Relaxed structures from a DFT study of Sn on Si's site at the 90° Shockley partial in Si (Fd-3m)

They can include metastable forms and reference structures, such as a clean host or a free molecule. Learned potentials proposed many of the starting structures, and made any amorphous part.

The defect in the dipole's cell (Si575Sn, charge +2), relaxed in r2SCAN:
576
Lattice="18.8602 -18.9094 0.0129 21.0645 18.9094 -0.0214 0 0 15.3992" pbc="T T T"
Si 19.64 -16.148 0.019
Si 21.832 -15.349 0.02
Si 15.07 -12.993 0.016
Si 21.734 -12.989 0.014
Si 17.291 -12.2 0.017
Si 23.922 -12.163 0.012
Si 10.549 -9.861 0.017
Si 17.259 -9.833 0.013
Si 23.896 -9.819 0.009
Si 19.485 -9.052 0.011
Si 19.516 -6.689 0.012
Si 26.125 -6.7 0.001
Si 8.261 -5.88 0.012
Si 15.066 -5.897 0.006
Si 21.744 -5.902 0.007
Si 28.339 -5.935 0.022
Si 28.381 -3.591 0.031
Si 8.185 -3.508 0
Si 15.164 -3.531 0.006
Si 21.851 -3.54 0.009
Si 3.683 -2.757 0.022
Si 17.436 -2.759 0.005
Si 24.085 -2.753 0
Si 17.733 -0.408 0.015
Si 1.083 0.396 0.03
Si 19.97 0.394 -0.004
Si 20.244 2.746 0.012
Si 34.046 2.707 0.031
Si 7.339 2.789 0.002
Si 13.742 2.891 0.017
Si 22.487 3.542 0.016
Si 15.95 3.601 0.007
Si 36.248 3.551 0.015
Si 29.367 5.832 0.02
Si 16.016 5.937 0.01
Si 22.618 5.903 0.005
Si 31.611 6.648 0.002
Si 18.227 6.706 0.003
Si 24.864 6.677 0.005
Si 24.895 9.048 0.005
Si 11.642 9.06 -0.009
Si 18.251 9.055 0.006
Si 13.85 9.822 0.024
Si 20.46 9.846 0
Si 27.123 9.847 0.026
Si 20.425 12.205 -0.002
Si 27.102 12.218 0.008
Si 16.025 12.934 -0.009
Si 22.636 12.993 -0.003
Si 22.537 15.354 -0.005
Si 18.109 16.131 -0.008
Si 3.347 -0.397 0.082
Si 7.629 0.426 0.073
Si 29.342 3.43 0.08
Si 13.827 12.156 0.057
Si 30.597 -2.872 0.166
Si 13.346 0.61 0.264
Si 31.143 -0.637 0.686
Si 11.132 0.614 1.256
Si 33.349 -0.614 1.673
Si 11.717 -3.426 1.807
Si 10.575 2.864 1.76
Si 16.335 -16.145 1.95
Si 18.536 -15.344 1.948
Si 18.42 -12.985 1.939
Si 25.021 -12.96 1.923
Si 13.896 -12.254 1.939
Si 20.629 -12.198 1.937
Si 13.891 -9.861 1.93
Si 20.595 -9.838 1.933
Si 27.185 -9.821 1.907
Si 16.129 -9.062 1.939
Si 29.405 -9.098 1.926
Si 9.431 -9.04 1.944
Si 22.804 -9.042 1.934
Si 29.4 -6.778 1.933
Si 16.163 -6.685 1.941
Si 22.832 -6.689 1.932
Si 9.435 -6.636 1.932
Si 18.409 -5.908 1.937
Si 25.048 -5.909 1.925
Si 11.686 -5.825 1.87
Si 25.139 -3.556 1.928
Si 18.515 -3.542 1.941
Si 33.752 -2.905 1.933
Si 20.766 -2.753 1.93
Si 14.053 -2.703 1.909
Si 21.044 -0.399 1.913
Si 27.613 -0.429 1.88
Si 23.315 0.389 1.861
Si 37.715 0.402 1.919
Si 23.619 2.74 1.917
Si 4.077 2.761 1.934
Si 16.959 2.752 1.94
Si 32.737 3.387 1.932
Si 19.182 3.542 1.937
Si 25.915 3.489 1.911
Si 6.23 3.606 1.905
Si 12.709 3.727 1.921
Si 32.721 5.802 1.922
Si 19.298 5.9 1.93
Si 25.991 5.867 1.92
Si 12.733 6.034 1.931
Si 14.95 6.734 1.934
Si 21.522 6.694 1.929
Si 8.342 6.766 1.863
Si 28.267 9.032 1.938
Si 14.955 9.062 1.945
Si 21.558 9.057 1.929
Si 17.156 9.842 1.93
Si 23.783 9.844 1.927
Si 17.12 12.187 1.93
Si 23.758 12.211 1.926
Si 19.314 12.986 1.924
Si 25.98 13.014 1.932
Si 19.211 15.339 1.917
Si 21.401 16.141 1.918
Si 21.084 18.502 1.928
Si 31.597 -6.021 2.023
Si 4.833 -3.53 1.952
Si 27.356 -2.786 1.957
Si 7.059 -2.706 1.958
Si 14.525 -0.375 2.011
Si 4.479 0.413 2.001
Si 16.741 0.397 1.963
Si 28.252 6.63 1.958
Si 31.577 -3.7 2.095
Si 6.791 -0.341 2.108
Si 30.385 2.645 2.052
Si 29.809 0.336 2.327
Si 11.23 -0.344 3.462
Si 34.258 0.336 3.684
Si 9.469 3.681 3.696
Si 26.089 -9.07 3.839
Si 12.774 -9.032 3.847
Si 26.091 -6.742 3.85
Si 12.79 -6.633 3.825
Si 24.073 -2.759 3.847
Si 10.657 -2.651 3.755
Si 24.294 -0.403 3.821
Si 36.569 -0.416 3.788
Si 1.105 0.405 3.85
Si 26.513 0.368 3.772
Si 33.99 2.704 3.829
Si 13.678 2.779 3.828
Si 22.521 3.537 3.843
Si 36.215 3.533 3.837
Si 22.631 5.903 3.847
Si 9.448 6.005 3.766
Si 24.878 6.681 3.843
Si 24.913 9.059 3.846
Si 20.416 12.195 3.85
Si 27.148 12.254 3.848
Si 22.625 12.983 3.848
Si 22.519 15.343 3.843
Si 18.11 16.144 3.84
Si 19.654 -16.144 3.871
Si 21.841 -15.343 3.871
Si 15.063 -13.009 3.858
Si 21.731 -12.99 3.863
Si 17.286 -12.213 3.861
Si 23.926 -12.195 3.858
Si 10.546 -9.871 3.863
Si 17.259 -9.846 3.859
Si 23.888 -9.849 3.856
Si 19.484 -9.06 3.857
Si 19.518 -6.698 3.856
Si 28.308 -6.041 3.853
Si 15.05 -5.872 3.863
Si 21.742 -5.905 3.855
Si 8.323 -5.804 3.865
Si 28.329 -3.734 3.863
Si 34.818 -3.616 3.884
Si 15.124 -3.494 3.87
Si 21.847 -3.547 3.852
Si 8.311 -3.389 3.855
Si 3.658 -2.763 3.866
Si 17.416 -2.745 3.866
Si 3.335 -0.403 3.872
Si 17.72 -0.395 3.922
Si 13.425 0.422 3.902
Si 19.99 0.393 3.871
Si 20.27 2.746 3.854
Si 26.984 2.697 3.875
Si 7.294 2.891 3.858
Si 15.892 3.55 3.857
Si 29.356 5.822 3.915
Si 15.991 5.903 3.86
Si 31.607 6.634 3.854
Si 18.207 6.684 3.852
Si 11.642 6.77 3.853
Si 18.239 9.037 3.852
Si 11.637 9.089 3.859
Si 13.859 9.807 3.878
Si 20.447 9.836 3.852
Si 27.152 9.86 3.855
Si 13.845 12.128 3.91
Si 16.024 12.95 3.864
Si 30.465 -2.875 4.025
Si 29.322 3.422 3.982
Si 7.701 0.602 4.123
Si 29.906 -0.624 4.531
Si 9.904 0.604 5.124
Si 27.691 -0.617 5.52
Si 10.443 2.848 5.629
Si 11.708 -3.436 5.739
Si 33.413 -0.432 5.714
Si 37.701 0.395 5.707
Si 8.357 6.746 5.715
Si 21.103 18.51 5.745
Si 16.309 -16.154 5.783
Si 18.516 -15.356 5.79
Si 18.409 -12.995 5.789
Si 25.02 -12.945 5.797
Si 13.938 -12.207 5.783
Si 20.62 -12.208 5.788
Si 13.912 -9.83 5.77
Si 20.584 -9.85 5.786
Si 27.192 -9.83 5.76
Si 22.792 -9.061 5.779
Si 29.4 -9.068 5.794
Si 9.429 -9.046 5.789
Si 16.146 -9.049 5.781
Si 16.177 -6.68 5.778
Si 22.814 -6.712 5.781
Si 29.396 -6.746 5.801
Si 9.434 -6.646 5.785
Si 31.605 -6.012 5.84
Si 18.42 -5.907 5.78
Si 25.025 -5.945 5.774
Si 11.68 -5.833 5.763
Si 25.086 -3.608 5.777
Si 4.818 -3.546 5.78
Si 18.529 -3.546 5.779
Si 27.296 -2.899 5.767
Si 20.778 -2.753 5.778
Si 33.704 -2.796 5.784
Si 7.03 -2.708 5.771
Si 14.014 -2.698 5.817
Si 21.062 -0.401 5.789
Si 4.319 0.408 5.825
Si 16.581 0.403 5.844
Si 23.3 0.401 5.769
Si 16.946 2.746 5.782
Si 4.08 2.773 5.785
Si 23.597 2.753 5.779
Si 19.178 3.535 5.77
Si 25.872 3.526 5.779
Si 32.862 3.507 5.784
Si 6.24 3.628 5.802
Si 12.655 3.581 5.755
Si 12.701 5.926 5.764
Si 19.296 5.896 5.776
Si 25.975 5.893 5.779
Si 32.783 5.881 5.773
Si 14.915 6.69 5.786
Si 21.523 6.686 5.771
Si 28.229 6.666 5.81
Si 14.938 9.03 5.802
Si 21.558 9.049 5.773
Si 28.258 9.053 5.787
Si 17.147 9.812 5.778
Si 23.783 9.832 5.772
Si 17.123 12.155 5.775
Si 23.754 12.2 5.769
Si 19.31 12.985 5.773
Si 25.973 12.999 5.767
Si 19.214 15.345 5.767
Si 21.407 16.145 5.768
Si 31.581 -3.692 5.891
Si 6.526 -0.374 5.885
Si 14.26 -0.337 5.947
Si 30.635 2.677 5.871
Si 31.228 0.367 6.173
Si 9.812 -0.375 7.31
Si 26.772 0.328 7.535
Si 10.409 -2.681 7.596
Si 24.449 -0.411 7.638
Si 34.519 0.368 7.602
Si 9.465 3.674 7.589
Si 9.439 5.996 7.643
Si 19.639 -16.148 7.719
Si 21.832 -15.349 7.721
Si 15.07 -12.993 7.713
Si 21.734 -12.989 7.714
Si 17.291 -12.2 7.716
Si 23.922 -12.163 7.712
Si 10.548 -9.861 7.715
Si 17.259 -9.834 7.712
Si 23.896 -9.819 7.708
Si 12.783 -9.052 7.697
Si 19.484 -9.052 7.71
Si 26.105 -9.04 7.685
Si 12.812 -6.666 7.674
Si 19.516 -6.689 7.711
Si 26.125 -6.7 7.699
Si 8.261 -5.88 7.709
Si 15.066 -5.897 7.705
Si 21.743 -5.902 7.707
Si 28.339 -5.935 7.72
Si 28.383 -3.591 7.728
Si 34.805 -3.634 7.686
Si 8.186 -3.508 7.699
Si 15.164 -3.531 7.704
Si 21.85 -3.541 7.708
Si 3.683 -2.757 7.721
Si 17.436 -2.759 7.703
Si 24.085 -2.754 7.699
Si 17.732 -0.408 7.711
Si 36.726 -0.412 7.663
Si 1.083 0.396 7.731
Si 19.968 0.394 7.691
Si 20.244 2.746 7.699
Si 27.022 2.689 7.665
Si 34.041 2.707 7.7
Si 7.339 2.789 7.703
Si 13.742 2.891 7.717
Si 29.336 3.429 7.714
Si 22.487 3.543 7.692
Si 15.951 3.601 7.706
Si 36.243 3.551 7.696
Si 29.365 5.831 7.721
Si 16.016 5.937 7.71
Si 22.617 5.903 7.702
Si 31.61 6.646 7.696
Si 11.646 6.738 7.683
Si 18.227 6.706 7.702
Si 24.862 6.678 7.705
Si 24.895 9.048 7.702
Si 11.642 9.06 7.691
Si 18.251 9.054 7.706
Si 13.851 9.822 7.725
Si 20.459 9.846 7.699
Si 27.124 9.847 7.704
Si 20.425 12.205 7.697
Si 27.102 12.218 7.696
Si 16.023 12.939 7.689
Si 22.636 12.993 7.696
Si 22.536 15.354 7.694
Si 18.106 16.132 7.69
Si 30.601 -2.876 7.848
Si 3.347 -0.397 7.782
Si 7.629 0.426 7.774
Si 13.827 12.156 7.759
Si 13.347 0.61 7.963
Si 31.14 -0.638 8.349
Si 11.133 0.614 8.956
Si 33.34 -0.609 9.362
Si 11.719 -3.423 9.506
Si 10.576 2.864 9.461
Si 16.323 -16.145 9.642
Si 18.527 -15.346 9.645
Si 18.418 -12.986 9.639
Si 25.021 -12.959 9.623
Si 13.895 -12.253 9.637
Si 20.627 -12.199 9.636
Si 13.891 -9.859 9.629
Si 20.593 -9.84 9.633
Si 27.185 -9.82 9.607
Si 16.13 -9.062 9.638
Si 29.405 -9.096 9.626
Si 9.433 -9.033 9.64
Si 22.803 -9.043 9.633
Si 29.4 -6.776 9.633
Si 16.163 -6.685 9.64
Si 22.832 -6.691 9.631
Si 9.437 -6.631 9.629
Si 18.408 -5.909 9.636
Si 25.048 -5.911 9.624
Si 11.688 -5.821 9.568
Si 25.139 -3.558 9.627
Si 4.834 -3.533 9.65
Si 18.513 -3.543 9.639
Si 33.749 -2.898 9.63
Si 20.762 -2.754 9.628
Si 14.055 -2.701 9.608
Si 21.037 -0.4 9.609
Si 27.612 -0.43 9.579
Si 23.305 0.386 9.556
Si 37.709 0.402 9.616
Si 30.465 2.586 9.603
Si 23.59 2.741 9.601
Si 4.075 2.76 9.635
Si 16.963 2.753 9.637
Si 32.766 3.383 9.607
Si 19.188 3.542 9.632
Si 25.87 3.492 9.589
Si 6.229 3.606 9.606
Si 12.711 3.727 9.621
Si 32.719 5.803 9.616
Si 19.298 5.9 9.629
Si 25.987 5.872 9.622
Si 12.734 6.034 9.632
Si 14.95 6.735 9.635
Si 21.522 6.694 9.627
Si 28.24 6.672 9.637
Si 8.342 6.766 9.563
Si 14.954 9.063 9.646
Si 21.559 9.057 9.627
Si 28.26 9.06 9.623
Si 17.156 9.843 9.629
Si 23.783 9.845 9.625
Si 17.119 12.189 9.628
Si 23.759 12.212 9.624
Si 19.314 12.986 9.623
Si 25.981 13.011 9.627
Si 19.21 15.34 9.616
Si 21.4 16.142 9.617
Si 21.08 18.502 9.626
Si 31.595 -6.013 9.721
Si 27.358 -2.788 9.655
Si 7.06 -2.707 9.657
Si 14.527 -0.374 9.71
Si 4.479 0.412 9.701
Si 16.744 0.397 9.661
Si 31.573 -3.688 9.792
Si 6.79 -0.341 9.808
Si 29.822 0.317 10.002
Si 11.232 -0.343 11.162
Si 34.25 0.332 11.382
Si 9.47 3.681 11.396
Si 26.089 -9.069 11.539
Si 12.786 -9.014 11.546
Si 26.092 -6.74 11.55
Si 12.797 -6.62 11.524
Si 24.058 -2.779 11.546
Si 10.659 -2.649 11.454
Si 24.262 -0.431 11.518
Si 36.564 -0.417 11.486
Si 26.47 0.322 11.468
Si 1.102 0.404 11.548
Si 33.986 2.698 11.53
Si 13.682 2.78 11.528
Si 22.516 3.538 11.543
Si 36.21 3.53 11.536
Si 22.629 5.904 11.547
Si 9.448 6.006 11.466
Si 24.874 6.686 11.542
Si 24.913 9.064 11.546
Si 20.416 12.194 11.549
Si 27.148 12.258 11.547
Si 22.625 12.983 11.547
Si 22.519 15.343 11.542
Si 18.109 16.144 11.539
Si 19.646 -16.145 11.57
Si 21.836 -15.344 11.571
Si 15.059 -13.011 11.558
Si 21.73 -12.99 11.562
Si 17.283 -12.215 11.561
Si 23.925 -12.195 11.557
Si 10.563 -9.843 11.562
Si 17.257 -9.848 11.558
Si 23.887 -9.849 11.555
Si 19.481 -9.064 11.557
Si 19.514 -6.703 11.556
Si 28.309 -6.038 11.553
Si 15.056 -5.865 11.563
Si 21.736 -5.913 11.554
Si 8.324 -5.802 11.564
Si 28.331 -3.731 11.564
Si 21.835 -3.559 11.551
Si 34.817 -3.615 11.58
Si 15.127 -3.489 11.57
Si 8.311 -3.388 11.555
Si 3.658 -2.766 11.565
Si 17.418 -2.743 11.566
Si 3.333 -0.406 11.571
Si 17.721 -0.393 11.622
Si 13.428 0.423 11.602
Si 19.99 0.394 11.571
Si 26.811 2.643 11.568
Si 20.268 2.748 11.554
Si 7.295 2.891 11.557
Si 15.898 3.55 11.556
Si 15.993 5.903 11.56
Si 29.358 5.992 11.609
Si 18.209 6.684 11.552
Si 31.631 6.674 11.551
Si 11.643 6.77 11.552
Si 18.24 9.037 11.551
Si 11.637 9.09 11.559
Si 13.858 9.813 11.578
Si 20.449 9.835 11.552
Si 27.151 9.867 11.555
Si 13.841 12.136 11.61
Si 16.023 12.951 11.562
Si 30.465 -2.863 11.726
Sn 29.306 3.414 11.705
Si 7.702 0.602 11.823
Si 29.91 -0.607 12.233
Si 9.905 0.604 12.823
Si 27.689 -0.611 13.218
Si 10.444 2.848 13.328
Si 11.709 -3.433 13.439
Si 33.43 -0.447 13.422
Si 37.697 0.394 13.407
Si 8.356 6.747 13.415
Si 21.101 18.51 13.445
Si 16.3 -16.155 13.487
Si 18.51 -15.357 13.492
Si 18.408 -12.996 13.489
Si 25.02 -12.945 13.496
Si 13.939 -12.205 13.483
Si 20.619 -12.209 13.488
Si 20.583 -9.85 13.485
Si 13.913 -9.827 13.47
Si 27.192 -9.829 13.46
Si 22.792 -9.061 13.479
Si 29.4 -9.066 13.493
Si 9.431 -9.04 13.491
Si 16.147 -9.048 13.481
Si 16.177 -6.679 13.478
Si 22.814 -6.712 13.481
Si 29.397 -6.744 13.501
Si 9.435 -6.641 13.487
Si 31.603 -6.001 13.542
Si 18.42 -5.907 13.48
Si 25.025 -5.944 13.475
Si 11.681 -5.829 13.464
Si 25.088 -3.607 13.477
Si 4.818 -3.548 13.482
Si 18.528 -3.546 13.48
Si 27.298 -2.895 13.468
Si 20.775 -2.754 13.479
Si 33.711 -2.805 13.488
Si 7.03 -2.708 13.471
Si 14.016 -2.696 13.518
Si 21.058 -0.402 13.491
Si 4.319 0.407 13.523
Si 16.584 0.403 13.545
Si 23.294 0.399 13.471
Si 16.951 2.747 13.484
Si 4.078 2.772 13.483
Si 23.569 2.754 13.495
Si 19.184 3.535 13.476
Si 25.83 3.527 13.498
Si 32.9 3.511 13.51
Si 6.238 3.628 13.501
Si 12.657 3.581 13.454
Si 12.702 5.926 13.463
Si 19.297 5.896 13.477
Si 25.973 5.897 13.475
Si 32.782 5.886 13.477
Si 14.916 6.691 13.484
Si 21.524 6.685 13.473
Si 28.22 6.706 13.528
Si 14.938 9.032 13.5
Si 21.559 9.049 13.474
Si 28.251 9.081 13.503
Si 17.147 9.812 13.476
Si 23.784 9.833 13.473
Si 17.123 12.155 13.473
Si 23.754 12.201 13.47
Si 19.31 12.984 13.472
Si 25.975 12.996 13.472
Si 19.214 15.345 13.466
Si 21.406 16.145 13.468
Si 31.578 -3.678 13.598
Si 6.526 -0.375 13.584
Si 14.263 -0.336 13.647
Si 30.729 2.625 13.728
Si 31.251 0.323 13.908
Si 9.812 -0.375 15.009
Si 26.773 0.331 15.235
Si 10.409 -2.681 15.297
Si 24.451 -0.409 15.337
Si 34.523 0.367 15.31
Si 9.465 3.673 15.287
Si 9.439 5.996 15.342
Si 12.784 -9.051 15.397
Si 26.105 -9.04 15.385
Si 12.812 -6.666 15.375
Si 34.81 -3.64 15.389
Si 36.73 -0.413 15.367
Si 27.027 2.691 15.362
Si 11.646 6.738 15.382
